Relaxed structures from a DFT study of self-trapped holes (a peroxide at charge +2) in amorphous In-Ga-Zn oxide (In:Ga:Zn = 1:3:6)

They can include metastable forms and reference structures, such as a clean host or a free molecule. Learned potentials proposed many of the starting structures, and made any amorphous part.

A periodic cell (Ga21In7O84Zn42, charge +2), relaxed in r2SCAN:
154
Lattice="12.3828 0 0 0 12.3828 0 0 0 12.3828" pbc="T T T"
Zn 10.228 2.059 0.066
O 4.329 3.264 0.247
Zn 0.209 3.953 0.239
O 10.643 3.894 0.252
O 0.093 1.921 0.382
O 2.744 5.393 0.385
Ga 5.086 1.713 0.732
O 0.679 7.631 0.762
Ga 7.586 9.943 0.835
Zn 11.178 11.7 0.811
Zn 10.455 8.404 0.923
Ga 0.974 9.475 0.909
O 11.57 9.889 0.925
O 6.878 2.039 1.132
Zn 4.527 6.009 1.092
O 9.882 6.601 1.107
O 2.396 0.109 1.171
O 9.848 0.627 1.229
Zn 7.259 3.923 1.237
Zn 7.947 0.416 1.439
Ga 5.157 8.854 1.362
Ga 1.097 1.22 1.774
O 6.925 8.27 1.897
Zn 2.236 4.445 2.035
O 0.22 5.033 2.008
O 6.11 5.333 2.032
Zn 10.609 4.611 2.089
Zn 8.146 6.491 2.105
O 4.055 7.618 2.061
O 7.656 11.075 2.265
Ga 0.377 6.857 2.403
O 12.242 0.084 2.532
O 4.618 1.284 2.491
O 8.69 4.499 2.532
O 1.596 9.666 2.618
O 4.606 10.21 2.603
Zn 3.664 11.903 2.591
O 1.737 2.659 2.774
Zn 10.501 0.886 3.122
O 11.509 7.935 3.315
Zn 6.381 1.648 3.399
O 10.824 2.906 3.35
Zn 3.118 8.669 3.383
O 3.505 4.618 3.55
Zn 6.231 10.778 3.528
Zn 0.959 11.232 3.527
O 8.349 1.522 3.565
Ga 5.384 4.904 3.646
Zn 3.614 2.495 3.672
O 1.652 7.042 3.719
Ga 9.024 3.204 3.833
Zn 6.626 7.877 3.822
O 8.482 7.185 3.993
Zn 0.214 3.101 4.078
O 2.548 12.099 4.178
O 5.718 3.25 4.324
Ga 10.206 7.608 4.522
O 9.986 11.943 4.452
O 6.293 0.037 4.554
Zn 0.723 8.552 4.652
Zn 2.19 5.515 4.768
O 6.025 6.194 4.837
O 6.484 9.405 4.948
Zn 8.18 12.315 4.925
O 3.038 8.986 5.326
O 0.324 10.422 5.25
O 0.581 1.663 5.418
O 8.47 3.828 5.401
O 0.672 4.496 5.42
Ga 10.918 10.807 5.427
Ga 2.168 0.794 5.568
O 3.754 1.77 5.566
O 10.325 6.118 5.551
O 10.104 9.123 5.745
In 8.167 5.853 5.771
Zn 4.788 9.526 5.916
Zn 5.196 0.39 6.065
Zn 8.097 9.353 6.107
Zn 5.112 3.082 6.161
Zn 4.88 6.284 6.361
O 2.953 6.073 6.483
O 0.387 7.858 6.538
O 8.16 11.247 6.709
Zn 0.413 2.943 6.771
In 11.999 5.789 6.774
Zn 8.002 2.926 7.002
O 7.812 7.624 7.031
O 6.334 1.815 7.114
In 2.458 7.995 7.127
Zn 1.153 10.747 7.064
O 5.101 11.103 7.053
O 11.125 11.661 7.13
O 2.075 0.071 7.318
O 4.831 8.012 7.327
O 4.688 4.492 7.366
Zn 11.129 8.601 7.503
O 7.733 4.865 7.673
O 11.461 3.872 7.809
Zn 9.381 12.237 7.853
O 9.227 1.759 7.952
Ga 2.9 4.787 8.023
O 11.745 10.599 7.97
O 1.971 3.078 8.128
Zn 6.774 11.013 8.078
O 10.749 6.789 8.222
Ga 6.443 7.912 8.244
O 2.333 9.732 8.297
O 1.255 5.684 8.363
Zn 3.761 11.263 8.407
Ga 2.461 1.385 8.639
Zn 6.085 4.627 8.733
Zn 9.066 5.891 8.662
O 4.189 0.906 8.767
Ga 5.877 1.529 8.915
Ga 10.271 2.838 8.96
O 7.054 9.389 9.171
O 5.928 6.519 9.379
In 0.376 4.25 9.569
O 9.368 11.268 9.622
O 6.711 12.355 9.595
O 6.293 3.046 9.803
O 9.527 4.3 9.83
O 10.952 8.974 9.801
O 11.77 2.371 9.908
O 3.702 4.865 9.883
Zn 11.604 7.236 9.902
Zn 11.359 10.835 10.008
In 8.866 9.129 10.23
Zn 2.721 9.323 10.242
O 1.842 0.737 10.26
O 4.17 10.747 10.273
Ga 4.312 6.585 10.376
O 8.713 6.973 10.374
O 2.705 7.437 10.376
Ga 8.383 0.101 10.599
Zn 7.929 3.323 10.721
O 9.069 1.75 10.879
Ga 0.257 1.248 11.034
O 12.107 5.814 10.997
O 1.478 3.537 11.195
Zn 7.008 6.464 11.232
Ga 5.774 11.304 11.214
O 11.748 12.069 11.321
Ga 3.204 4.024 11.489
In 9.832 5.527 11.635
In 2.878 11.915 11.642
Zn 1.538 6.646 11.76
O 1.894 10.072 11.824
O 5.273 6.846 11.902
O 4.806 0.307 11.99
O 7.789 4.819 11.973
O 7.524 11.675 11.989
O 8.956 9.214 12.289
O 5.885 9.767 12.329

A periodic cell (Ga21In7O84Zn42, charge +2), relaxed in HSE06:
154
Lattice="12.3828 0 0 0 12.3828 0 0 0 12.3828" pbc="T T T"
Zn 10.234 2.047 0.044
O 4.373 3.247 0.18
O 10.644 3.885 0.249
Zn 0.205 3.955 0.227
O 0.108 1.924 0.371
O 2.757 5.372 0.396
Ga 5.075 1.705 0.74
O 0.686 7.633 0.766
Ga 7.571 9.928 0.83
Zn 11.198 11.712 0.812
Zn 10.434 8.418 0.892
Ga 0.965 9.475 0.904
O 11.567 9.891 0.915
Zn 4.539 6.024 1.091
O 9.876 6.609 1.085
O 2.379 0.106 1.165
O 9.851 0.631 1.229
O 6.859 2.022 1.187
Zn 7.252 3.916 1.235
Zn 7.955 0.397 1.406
Ga 5.155 8.872 1.382
Ga 1.097 1.228 1.773
O 6.917 8.276 1.903
O 0.223 5.043 1.999
O 6.106 5.323 2.043
O 4.051 7.631 2.049
Zn 2.224 4.463 2.061
Zn 10.621 4.568 2.091
Zn 8.171 6.472 2.117
O 7.656 11.065 2.245
Ga 0.37 6.862 2.4
O 12.24 0.098 2.529
O 4.593 1.292 2.489
O 8.698 4.484 2.526
O 1.579 9.67 2.612
O 4.604 10.225 2.603
Zn 3.647 11.913 2.595
O 1.729 2.661 2.776
Zn 10.484 0.885 3.123
O 11.504 7.918 3.328
Zn 6.385 1.653 3.387
O 10.825 2.913 3.373
Zn 3.1 8.671 3.369
Zn 6.241 10.777 3.516
Zn 0.949 11.236 3.528
O 8.363 1.531 3.597
O 3.502 4.626 3.565
Zn 3.614 2.502 3.68
Ga 5.381 4.901 3.653
O 1.645 7.044 3.712
Ga 9.024 3.211 3.845
Zn 6.635 7.867 3.827
O 8.488 7.169 3.998
Zn 0.218 3.09 4.098
O 2.53 12.106 4.182
O 5.7 3.246 4.321
O 9.987 11.925 4.446
O 6.296 0.038 4.537
Ga 10.203 7.601 4.532
Zn 0.7 8.548 4.644
Zn 2.188 5.535 4.784
O 6.022 6.187 4.84
O 6.494 9.407 4.935
Zn 8.185 12.327 4.929
O 3.061 8.984 5.315
O 0.317 10.42 5.253
O 0.591 1.673 5.443
O 8.455 3.846 5.399
O 0.668 4.51 5.428
Ga 10.916 10.802 5.427
Ga 2.167 0.793 5.577
O 3.752 1.759 5.569
O 10.322 6.127 5.574
O 10.106 9.12 5.741
In 8.17 5.859 5.781
Zn 4.808 9.529 5.92
Zn 5.212 0.386 6.055
Zn 8.099 9.36 6.099
Zn 5.101 3.074 6.163
Zn 4.876 6.289 6.363
O 2.949 6.089 6.503
O 0.397 7.851 6.535
O 8.159 11.253 6.712
Zn 0.451 2.969 6.785
In 12.002 5.791 6.781
Zn 8.007 2.935 7.004
O 7.806 7.626 7.017
O 6.335 1.819 7.109
In 2.467 8.016 7.093
Zn 1.149 10.753 7.074
O 5.107 11.107 7.057
O 11.115 11.627 7.14
O 2.078 0.073 7.326
O 4.842 8.016 7.323
O 4.676 4.497 7.356
Zn 11.137 8.596 7.492
O 7.745 4.877 7.674
O 11.475 3.881 7.817
O 9.243 1.772 7.948
Zn 9.382 12.245 7.856
Ga 2.9 4.793 8.035
O 11.735 10.604 7.961
O 1.99 3.075 8.134
Zn 6.778 11.012 8.087
O 10.761 6.792 8.22
Ga 6.449 7.907 8.237
O 2.336 9.721 8.287
O 1.249 5.666 8.365
Zn 3.766 11.265 8.409
Ga 2.468 1.384 8.645
Zn 6.081 4.632 8.712
Zn 9.083 5.884 8.675
O 4.191 0.91 8.773
Ga 5.877 1.529 8.905
Ga 10.29 2.85 8.944
O 7.073 9.374 9.16
O 5.927 6.521 9.37
In 0.372 4.262 9.58
O 9.352 11.269 9.621
O 6.703 12.36 9.592
O 6.308 3.048 9.77
O 9.541 4.293 9.834
O 10.934 8.975 9.812
O 11.773 2.383 9.914
O 3.698 4.874 9.881
Zn 11.595 7.238 9.903
Zn 11.333 10.837 10.014
In 8.863 9.116 10.225
Zn 2.718 9.322 10.243
O 1.848 0.741 10.265
O 4.162 10.753 10.279
Ga 4.319 6.583 10.376
O 8.728 6.962 10.381
O 2.721 7.44 10.4
Ga 8.364 0.093 10.594
Zn 7.936 3.317 10.699
O 9.047 1.734 10.891
Ga 0.262 1.252 11.027
O 12.1 5.816 10.998
O 1.484 3.554 11.188
Zn 7.016 6.438 11.222
Ga 5.756 11.301 11.231
O 11.745 12.082 11.313
Ga 3.21 4.025 11.486
In 9.829 5.512 11.645
In 2.868 11.914 11.646
Zn 1.556 6.638 11.779
O 1.885 10.081 11.822
O 5.286 6.821 11.89
O 4.79 0.288 12.015
O 7.799 4.798 11.97
O 7.504 11.671 11.979
O 8.935 9.22 12.271
O 5.872 9.761 12.332

A periodic cell (Ga21In7O84Zn42, charge +1, net moment 1 μB), relaxed in r2SCAN:
154
Lattice="12.3828 0 0 0 12.3828 0 0 0 12.3828" pbc="T T T"
Zn 10.229 2.048 0.052
O 4.289 3.264 0.25
Zn 0.213 3.941 0.208
O 10.642 3.88 0.218
O 0.097 1.902 0.363
O 2.71 5.394 0.368
Zn 10.555 8.452 0.466
Ga 5.097 1.74 0.732
O 0.646 7.662 0.727
Ga 0.961 9.505 0.92
Ga 7.538 10.014 0.859
Zn 11.182 11.718 0.853
O 9.959 6.644 0.999
O 6.887 2.092 1.093
Zn 4.502 6.013 1.062
O 11.57 9.928 1.07
O 2.41 0.107 1.166
O 9.847 0.648 1.246
Zn 7.259 3.988 1.248
Ga 5.138 8.869 1.35
Zn 7.944 0.48 1.466
Ga 1.108 1.219 1.762
O 3.97 7.651 1.938
O 6.885 8.275 1.924
Zn 2.237 4.462 2.043
Zn 10.613 4.626 2.041
O 0.218 5.026 1.967
O 6.023 5.3 2.024
Zn 8.283 6.663 2.026
O 7.625 11.137 2.281
Ga 0.362 6.853 2.354
O 4.636 1.292 2.494
O 8.708 4.566 2.517
O 12.259 0.112 2.557
O 1.604 9.682 2.625
O 4.619 10.215 2.615
Zn 3.669 11.899 2.586
O 1.739 2.66 2.761
Zn 10.512 0.901 3.136
O 10.826 2.921 3.334
O 11.537 7.874 3.342
Zn 6.372 1.658 3.434
Zn 3.117 8.64 3.351
O 8.335 1.551 3.542
O 3.476 4.602 3.585
O 1.679 7.029 3.64
Zn 6.226 10.791 3.555
Zn 0.947 11.233 3.564
Zn 3.588 2.472 3.687
Ga 5.35 4.894 3.652
Ga 9.024 3.233 3.793
Zn 6.625 7.865 3.832
O 8.49 7.177 3.962
Zn 0.221 3.083 4.068
O 2.55 12.127 4.157
O 5.708 3.255 4.356
O 9.99 11.945 4.436
Ga 10.2 7.611 4.503
O 6.317 0.048 4.592
Zn 0.688 8.568 4.553
Zn 2.161 5.556 4.778
O 6.011 6.193 4.836
O 6.537 9.412 4.948
Zn 8.204 12.318 4.948
O 3.15 8.962 5.26
O 0.338 10.4 5.271
O 0.587 1.65 5.414
O 8.492 3.824 5.385
O 0.667 4.481 5.408
Ga 10.953 10.878 5.482
Ga 2.158 0.748 5.595
O 3.74 1.752 5.588
O 10.292 6.169 5.617
O 10.108 9.152 5.679
In 8.145 5.845 5.751
Zn 4.845 9.548 5.919
Zn 5.202 0.406 6.089
Zn 8.134 9.364 6.115
Zn 5.076 3.088 6.182
Zn 4.852 6.321 6.357
O 0.419 7.757 6.393
O 2.929 6.123 6.497
O 8.232 11.251 6.737
Zn 0.417 2.926 6.768
In 12 5.759 6.773
Zn 8.027 2.9 6.981
O 7.823 7.619 7.02
In 2.435 8.1 7.037
O 6.331 1.838 7.119
O 5.136 11.117 7.068
O 11.275 11.75 7.111
O 4.847 8.043 7.32
Zn 11.169 8.521 7.28
Zn 0.826 10.902 7.346
O 2.048 0.07 7.356
O 4.666 4.519 7.36
O 7.742 4.852 7.653
O 11.445 3.855 7.791
Zn 9.567 12.167 7.873
O 9.221 1.709 7.953
Ga 2.877 4.822 8.02
O 1.971 3.086 8.121
Zn 6.827 11.029 8.075
Ga 6.453 7.916 8.233
O 10.772 6.867 8.253
O 2.33 9.776 8.278
O 1.215 5.671 8.36
O 11.817 9.968 8.378
Zn 3.738 11.257 8.373
Zn 9.076 5.898 8.628
Ga 2.463 1.399 8.652
Zn 6.088 4.626 8.708
O 4.193 0.918 8.762
Ga 5.886 1.531 8.92
Ga 10.258 2.804 8.948
O 7.059 9.388 9.164
O 5.91 6.516 9.348
In 0.356 4.232 9.566
O 6.728 12.358 9.597
O 9.396 11.186 9.652
O 6.295 3.056 9.8
O 9.528 4.288 9.796
O 11.77 2.339 9.88
O 3.678 4.882 9.874
Zn 11.632 7.3 9.893
O 1.822 0.71 10.249
Zn 2.679 9.345 10.208
Zn 11.404 10.638 10.156
O 8.674 6.948 10.314
In 8.834 9.099 10.274
O 4.166 10.767 10.262
Ga 4.299 6.602 10.353
O 2.696 7.458 10.38
Ga 8.419 0.064 10.587
Zn 7.934 3.304 10.728
O 10.936 8.815 10.743
O 9.082 1.73 10.855
Ga 0.226 1.2 11.018
O 12.109 5.786 10.971
O 1.48 3.505 11.169
Zn 6.999 6.44 11.205
Ga 5.772 11.336 11.198
O 11.696 12.046 11.339
Ga 3.187 4.033 11.477
In 9.853 5.523 11.579
In 2.889 11.918 11.635
Zn 1.513 6.656 11.741
O 1.861 10.094 11.808
O 5.274 6.835 11.874
O 4.81 0.345 11.973
O 7.805 4.817 11.955
O 7.524 11.697 11.992
O 8.782 9.134 12.323
O 5.846 9.82 12.343

A periodic cell (Ga21In7O84Zn42, charge +1, net moment 1 μB), relaxed in HSE06:
154
Lattice="12.3828 0 0 0 12.3828 0 0 0 12.3828" pbc="T T T"
Zn 10.238 2.034 0.028
O 4.36 3.255 0.164
Zn 0.209 3.949 0.19
O 10.642 3.871 0.217
O 0.107 1.908 0.351
O 2.726 5.369 0.382
Zn 10.541 8.472 0.442
Ga 5.081 1.731 0.745
O 0.663 7.664 0.731
Zn 11.2 11.732 0.848
Ga 0.96 9.505 0.917
Ga 7.523 9.976 0.87
O 9.954 6.66 0.972
O 11.575 9.933 1.05
Zn 4.515 6.025 1.062
O 2.385 0.108 1.158
O 9.846 0.651 1.242
O 6.86 2.067 1.186
Zn 7.25 3.976 1.248
Zn 7.948 0.441 1.407
Ga 5.13 8.888 1.37
Ga 1.1 1.231 1.762
O 3.978 7.657 1.942
O 6.88 8.283 1.924
O 0.218 5.038 1.955
O 6.017 5.282 2.034
Zn 8.323 6.632 2.049
Zn 2.218 4.485 2.075
Zn 10.633 4.56 2.052
Ga 0.348 6.861 2.349
O 7.624 11.122 2.264
O 4.599 1.299 2.494
O 8.718 4.552 2.512
O 12.25 0.13 2.556
O 1.584 9.684 2.627
O 4.611 10.232 2.613
Zn 3.643 11.91 2.591
O 1.729 2.665 2.763
Zn 10.481 0.895 3.137
O 11.523 7.862 3.347
Zn 3.096 8.642 3.343
Zn 6.384 1.664 3.404
O 10.827 2.929 3.36
Zn 6.231 10.792 3.543
O 8.359 1.561 3.591
O 3.472 4.612 3.601
O 1.664 7.027 3.635
Zn 0.929 11.24 3.563
Zn 3.589 2.482 3.697
Ga 5.347 4.89 3.659
Ga 9.025 3.243 3.815
Zn 6.635 7.856 3.831
O 8.495 7.165 3.969
Zn 0.225 3.069 4.092
O 2.528 12.125 4.169
O 5.692 3.247 4.346
O 9.988 11.924 4.437
Ga 10.198 7.608 4.517
Zn 0.67 8.566 4.548
O 6.316 0.053 4.565
Zn 2.157 5.574 4.795
O 6.01 6.187 4.837
O 6.537 9.411 4.933
Zn 8.205 12.334 4.95
O 3.163 8.949 5.256
O 0.324 10.398 5.272
O 0.598 1.659 5.442
O 8.477 3.851 5.389
O 0.661 4.495 5.417
Ga 10.944 10.871 5.49
Ga 2.159 0.75 5.603
O 3.738 1.742 5.591
O 10.291 6.178 5.639
O 10.105 9.147 5.679
In 8.149 5.857 5.766
Zn 4.856 9.541 5.923
Zn 5.217 0.4 6.071
Zn 8.131 9.373 6.103
Zn 5.074 3.077 6.178
Zn 4.849 6.326 6.355
O 0.427 7.753 6.393
O 2.929 6.135 6.514
O 8.22 11.257 6.737
Zn 0.454 2.955 6.782
In 12.002 5.765 6.782
Zn 8.03 2.913 6.987
O 7.816 7.624 7.007
In 2.438 8.107 7.018
O 6.334 1.837 7.112
O 5.136 11.119 7.065
O 11.261 11.732 7.122
O 4.66 4.519 7.346
O 4.86 8.042 7.319
Zn 11.179 8.521 7.276
Zn 0.847 10.893 7.323
O 2.054 0.071 7.363
O 7.753 4.867 7.659
O 11.46 3.868 7.8
Zn 9.55 12.178 7.871
O 9.238 1.728 7.952
Ga 2.883 4.823 8.027
O 1.99 3.082 8.128
Zn 6.822 11.026 8.082
Ga 6.459 7.909 8.228
O 10.785 6.872 8.256
O 2.339 9.757 8.272
O 11.808 10.003 8.347
O 1.217 5.653 8.357
Zn 3.742 11.256 8.374
Zn 9.093 5.896 8.644
Ga 2.472 1.396 8.657
Zn 6.084 4.631 8.687
O 4.196 0.92 8.768
Ga 5.886 1.528 8.908
Ga 10.281 2.821 8.932
O 7.076 9.374 9.152
O 5.911 6.516 9.342
In 0.363 4.243 9.574
O 9.373 11.188 9.649
O 6.718 12.36 9.594
O 6.312 3.056 9.764
O 9.543 4.285 9.803
O 11.774 2.356 9.889
O 3.676 4.889 9.869
Zn 11.617 7.295 9.909
Zn 11.371 10.655 10.139
Zn 2.69 9.342 10.213
O 1.833 0.719 10.258
O 8.684 6.94 10.326
In 8.825 9.091 10.272
O 4.162 10.776 10.269
Ga 4.307 6.597 10.352
O 2.713 7.458 10.399
Ga 8.397 0.059 10.581
Zn 7.943 3.303 10.698
O 10.915 8.827 10.715
O 9.058 1.715 10.869
Ga 0.235 1.207 11.011
O 12.111 5.784 10.974
O 1.491 3.519 11.163
Zn 7.005 6.412 11.2
Ga 5.758 11.334 11.217
O 11.697 12.061 11.325
Ga 3.197 4.031 11.473
In 9.846 5.506 11.596
In 2.88 11.918 11.64
Zn 1.539 6.648 11.762
O 1.872 10.096 11.815
O 5.283 6.812 11.864
O 4.794 0.324 12.003
O 7.811 4.792 11.955
O 7.505 11.699 11.986
O 8.776 9.157 12.305
O 5.837 9.812 12.346

A periodic cell (Ga21In7O84Zn42), relaxed in r2SCAN:
154
Lattice="12.3828 0 0 0 12.3828 0 0 0 12.3828" pbc="T T T"
Zn 10.238 2.062 0.129
O 10.653 3.894 0.181
O 8.66 8.926 0.178
O 0.101 1.83 0.347
O 3.862 3.001 0.392
Zn 0.224 3.872 0.414
O 2.742 5.365 0.395
Zn 10.701 8.385 0.475
Ga 5.108 1.716 0.77
O 0.654 7.591 0.754
Ga 7.534 10.183 0.806
Zn 11.209 11.672 0.787
O 6.893 2.132 0.942
Ga 1.027 9.432 0.936
O 9.966 6.613 0.96
Zn 4.49 6.127 1.096
O 11.638 9.898 1.089
O 2.472 0.054 1.17
O 9.861 0.586 1.233
Zn 7.313 4.046 1.302
Ga 5.095 8.956 1.363
Zn 7.969 0.62 1.612
Ga 1.124 1.132 1.731
Zn 8.377 7.337 1.739
O 3.81 7.778 1.746
Zn 2.785 4.029 1.868
Zn 10.448 4.829 1.966
O 5.764 5.019 1.989
O 6.706 8.249 2.041
O 0.042 4.943 2.072
O 7.595 11.206 2.28
Ga 0.444 6.71 2.371
O 12.3 12.372 2.486
O 4.697 1.27 2.556
O 8.706 4.393 2.602
O 1.685 9.653 2.62
Zn 3.699 11.854 2.593
O 1.729 2.576 2.723
O 4.657 10.224 2.69
Zn 10.604 0.744 3.147
O 10.875 2.674 3.346
O 11.594 7.787 3.305
Zn 3.139 8.558 3.373
O 8.286 1.444 3.53
Zn 1 11.185 3.55
Zn 6.336 1.589 3.616
O 1.758 6.955 3.643
Zn 6.295 10.709 3.612
O 3.513 4.348 3.69
Ga 5.369 4.705 3.712
Zn 3.42 2.169 3.796
Ga 9.126 3.071 3.801
O 8.553 7.203 3.807
Zn 6.649 7.74 3.913
Zn 0.219 3.098 4.019
O 2.533 12.259 4.106
Ga 10.23 7.567 4.454
Zn 0.686 8.508 4.503
O 10.031 11.85 4.464
O 5.924 3.211 4.56
Zn 2.191 5.432 4.74
O 6.348 12.329 4.692
O 6.069 6.065 4.837
O 6.617 9.333 4.982
Zn 8.251 12.214 4.983
O 0.406 10.33 5.198
O 3.256 8.905 5.251
O 0.63 1.629 5.426
O 8.73 3.68 5.436
O 0.661 4.437 5.398
O 10.297 6.101 5.534
Ga 11.055 10.83 5.518
Ga 2.113 0.626 5.707
O 3.751 1.621 5.695
In 8.203 5.697 5.673
O 10.178 9.08 5.669
Zn 4.933 9.466 5.964
Zn 8.223 9.265 6.141
Zn 5.245 0.326 6.191
Zn 5.047 2.996 6.255
O 0.452 7.688 6.33
Zn 4.899 6.22 6.371
O 2.97 6.042 6.459
In 11.985 5.722 6.745
Zn 0.421 2.899 6.774
O 8.298 11.155 6.767
Zn 8.065 2.793 6.968
O 7.867 7.503 7.001
In 2.453 8.025 6.98
O 5.204 11.024 7.127
O 6.363 1.777 7.175
O 11.367 11.469 7.208
O 4.913 7.943 7.312
Zn 11.232 8.509 7.264
O 4.674 4.449 7.406
O 2.025 12.344 7.457
O 7.756 4.763 7.604
Zn 0.762 10.726 7.646
O 11.438 3.827 7.78
Zn 9.692 12.063 7.861
O 9.254 1.59 7.975
Ga 2.874 4.75 8.012
O 1.992 3.026 8.113
Zn 6.91 10.942 8.106
O 10.775 6.811 8.209
Ga 6.512 7.814 8.234
O 2.446 9.69 8.249
O 1.241 5.616 8.329
Zn 3.766 11.201 8.376
Zn 9.101 5.862 8.559
Ga 2.481 1.356 8.675
Zn 6.147 4.54 8.704
O 4.218 0.874 8.767
O 12.175 9.332 8.767
Ga 10.266 2.741 8.937
Ga 5.912 1.488 8.966
O 7.072 9.293 9.198
O 5.913 6.42 9.336
In 0.261 4.294 9.586
O 6.772 12.312 9.6
Zn 11.792 7.557 9.731
O 9.427 11.07 9.662
O 11.813 2.3 9.82
O 9.528 4.233 9.76
O 6.317 3.007 9.864
O 3.691 4.792 9.899
Zn 2.663 9.273 10.19
Zn 11.426 10.475 10.168
O 1.866 0.748 10.314
O 8.636 6.885 10.275
O 4.18 10.74 10.27
Ga 4.31 6.527 10.355
O 2.712 7.385 10.402
In 8.767 9.017 10.426
Ga 8.512 0.023 10.546
Zn 7.971 3.237 10.803
O 12.059 5.953 10.847
O 9.151 1.683 10.865
O 10.783 8.74 10.907
Ga 0.2 1.157 10.988
Ga 5.794 11.344 11.148
O 1.354 3.632 11.223
Zn 7.004 6.312 11.179
O 11.711 11.971 11.27
Ga 3.107 4.014 11.47
In 9.925 5.541 11.468
In 2.922 11.879 11.634
Zn 1.474 6.581 11.732
O 1.885 10.045 11.8
O 5.308 6.764 11.858
O 7.593 11.61 11.91
O 4.852 0.341 11.965
O 7.874 4.779 11.973
O 5.839 9.869 12.36

A periodic cell (Ga21In7O84Zn42, charge +1, net moment 1 μB), relaxed in HSE06:
154
Lattice="12.3828 0 0 0 12.3828 0 0 0 12.3828" pbc="T T T"
Zn 0.251 3.842 0.153
O 0.26 1.943 0.337
O 10.672 3.897 0.266
O 3.795 2.924 0.588
O 3 5.486 0.646
O 0.752 7.564 0.598
O 11.699 9.91 0.71
Ga 7.73 10.088 0.747
Ga 1.106 9.379 0.771
Ga 5.043 1.637 0.867
Zn 10.445 8.455 0.852
Zn 11.255 11.809 0.895
O 9.838 6.685 0.983
O 2.454 0.05 1.122
Ga 5.438 8.759 1.227
Zn 8.059 0.514 1.308
O 9.95 0.8 1.31
O 6.827 2.089 1.262
Zn 7.467 3.922 1.331
Zn 4.676 6.077 1.341
Ga 1.191 1.237 1.711
O 7.217 8.38 1.754
Zn 2.424 4.181 2.014
O 0.343 4.912 1.966
Zn 8.211 6.533 2.045
Zn 10.799 4.29 2.158
O 6.247 5.258 2.171
Ga 0.405 6.729 2.197
O 7.819 11.178 2.219
O 1.961 9.758 2.285
O 4.819 10.195 2.4
O 12.323 0.077 2.476
Zn 3.686 11.735 2.511
O 4.734 1.086 2.612
O 8.892 4.365 2.623
O 4.682 7.607 2.563
O 1.822 2.523 2.933
O 11.428 7.698 3.09
Zn 10.655 0.924 3.201
Zn 3.257 8.723 3.341
Zn 6.501 1.612 3.43
Zn 6.399 10.722 3.433
Zn 1.061 11.146 3.359
O 1.677 7.149 3.478
O 3.594 4.569 3.581
O 11.003 2.89 3.654
Zn 6.401 7.733 3.718
O 8.46 1.517 3.765
Zn 3.687 2.31 3.757
Ga 5.447 4.796 3.758
Ga 9.178 3.212 4.048
O 8.334 7.023 3.969
O 2.587 12.047 4.113
Ga 10.11 7.393 4.322
Zn 0.462 3.001 4.39
O 5.697 3.118 4.406
Zn 2.287 5.686 4.529
Zn 0.494 8.372 4.455
O 6.497 12.335 4.634
O 0.183 10.206 4.734
O 10.183 12.104 4.704
O 6.508 9.323 4.828
O 5.987 6.061 4.995
Zn 8.353 12.375 5.018
O 3.203 9.102 5.244
Ga 10.937 10.608 5.348
O 10.314 5.93 5.39
O 9.982 8.963 5.376
Ga 2.214 0.589 5.598
O 0.617 1.473 5.582
O 8.447 3.801 5.551
O 1.091 4.479 5.612
O 3.784 1.615 5.653
In 8.05 5.814 5.819
Zn 8.097 9.239 5.943
Zn 4.929 9.514 5.969
Zn 5.304 0.348 6.1
Zn 5.053 3.058 6.264
O 2.889 6.328 6.272
O 0.28 7.737 6.33
Zn 4.798 6.306 6.496
O 8.357 11.188 6.588
In 11.883 5.636 6.72
In 2.28 8.23 6.876
O 7.825 7.594 7.048
O 5.249 11.09 7.131
O 6.315 1.809 7.161
Zn 12.323 2.113 7.221
Zn 7.982 2.935 7.191
Ga 2.368 4.67 7.189
Zn 11.058 8.563 7.227
O 11.255 10.555 7.199
O 4.309 4.457 7.348
O 4.886 8.048 7.379
O 2.21 12.322 7.367
O 7.454 4.889 7.747
O 11.403 3.725 7.828
Zn 0.651 11.154 7.771
O 9.304 1.693 7.983
O 10.6 6.83 8.039
Zn 10.124 12.152 7.962
O 1.783 2.998 8.123
Zn 7.047 11.079 8.079
O 1.133 5.655 8.195
Ga 6.477 7.958 8.294
O 2.077 9.753 8.299
O 12.004 0.484 8.418
Zn 3.777 11.254 8.366
Ga 2.498 1.399 8.584
Zn 8.872 5.969 8.673
O 4.183 0.918 8.859
Zn 5.721 4.67 8.9
Ga 5.865 1.517 8.956
Ga 10.161 2.849 9.112
O 7.183 9.426 9.118
O 9.214 11.306 9.449
In 0.407 4.245 9.504
O 5.994 6.696 9.578
O 6.675 12.349 9.617
Zn 11.486 7.245 9.696
O 6.306 3.025 9.803
O 9.396 4.383 9.803
O 11.131 9.075 9.8
Zn 2.674 9.299 10.137
In 9.026 9.263 10.128
O 1.781 0.796 10.197
Ga 12.33 0.882 10.239
O 11.651 2.591 10.238
O 4.087 10.773 10.292
O 4.336 4.916 10.431
O 8.802 7.096 10.384
Ga 8.427 0.17 10.501
O 2.803 7.456 10.556
Ga 4.449 6.735 10.664
O 9.086 1.832 10.832
Zn 7.874 3.415 10.768
O 11.942 5.845 10.81
Zn 11.916 10.277 11.014
O 1.61 4.286 11.211
Ga 5.803 11.394 11.185
Zn 7.119 6.643 11.34
O 11.475 12.106 11.311
O 1.557 10.192 11.518
In 9.893 5.523 11.619
Zn 1.526 6.374 11.638
In 2.847 12.028 11.553
Ga 3.382 4.134 11.721
O 4.812 0.371 11.955
O 7.79 4.904 12.043
O 7.592 11.869 11.978
O 5.396 7.195 12.216
O 9.152 9.492 12.178
O 6.054 9.866 12.22
Zn 10.547 1.992 12.271
